Relaxed surfaces of Th5Ga2Ge2Be4Si3 (P3m1)

Miller indices refer to the conventional cell with roughly a = 4.0 Å, c = 46.7 Å. A slab's termination, or an adsorbate's site, needn't be the most stable one. Unless it was free, the lattice is the bulk crystal's, which may come from another functional.

A (0001) slab (16 Be, 8 Ga, 8 Ge, 12 Si and 20 Th atoms), relaxed in r2SCAN with the first 52 atoms held:
64
Lattice="3.9924 0 0 0 6.915 0 0 0 59.8265" pbc="T T F"
Ga 1.996 1.152 12.703
Ga 0 4.61 12.703
Ga 0 2.305 13.074
Ga 1.996 5.762 13.074
Th 0 0 15.186
Th 1.996 3.457 15.186
Be 1.996 1.152 17.279
Be 0 4.61 17.279
Ge 0 2.305 17.351
Ge 1.996 5.762 17.351
Th 0 0 19.496
Th 1.996 3.457 19.496
Si 1.996 1.152 21.595
Be 0 2.305 21.599
Si 0 4.61 21.595
Be 1.996 5.762 21.599
Th 0 0 23.717
Th 1.996 3.457 23.717
Be 1.996 1.152 25.831
Si 0 2.305 25.836
Be 0 4.61 25.831
Si 1.996 5.762 25.836
Th 0 0 27.952
Th 1.996 3.457 27.952
Si 1.996 1.152 30.069
Be 0 2.305 30.068
Si 0 4.61 30.069
Be 1.996 5.762 30.068
Th 0 0 32.186
Th 1.996 3.457 32.186
Be 1.996 1.152 34.306
Si 0 2.305 34.302
Be 0 4.61 34.306
Si 1.996 5.762 34.302
Th 0 0 36.419
Th 1.996 3.457 36.419
Si 1.996 1.152 38.54
Be 0 2.305 38.535
Si 0 4.61 38.54
Be 1.996 5.762 38.535
Th 0 0 40.655
Th 1.996 3.457 40.655
Be 1.996 1.152 42.79
Si 0 2.305 42.769
Be 0 4.61 42.79
Si 1.996 5.762 42.769
Th 0 0 44.879
Th 1.996 3.457 44.879
Be 0 2.305 47.027
Be 1.996 5.762 47.027
Ge 1.996 1.152 47.068
Ge 0 4.61 47.068
Ga 0 4.645 7.756
Ga 1.996 1.139 8.182
Ge 0 2.374 8.516
Ge 1.996 5.708 8.536
Th 0 0.003 10.639
Th 1.996 3.456 10.657
Th 1.996 3.459 49.15
Th 0 6.914 49.148
Ge 0 2.295 51.284
Ge 1.996 5.772 51.289
Ga 0 4.606 51.796
Ga 1.996 1.157 51.861
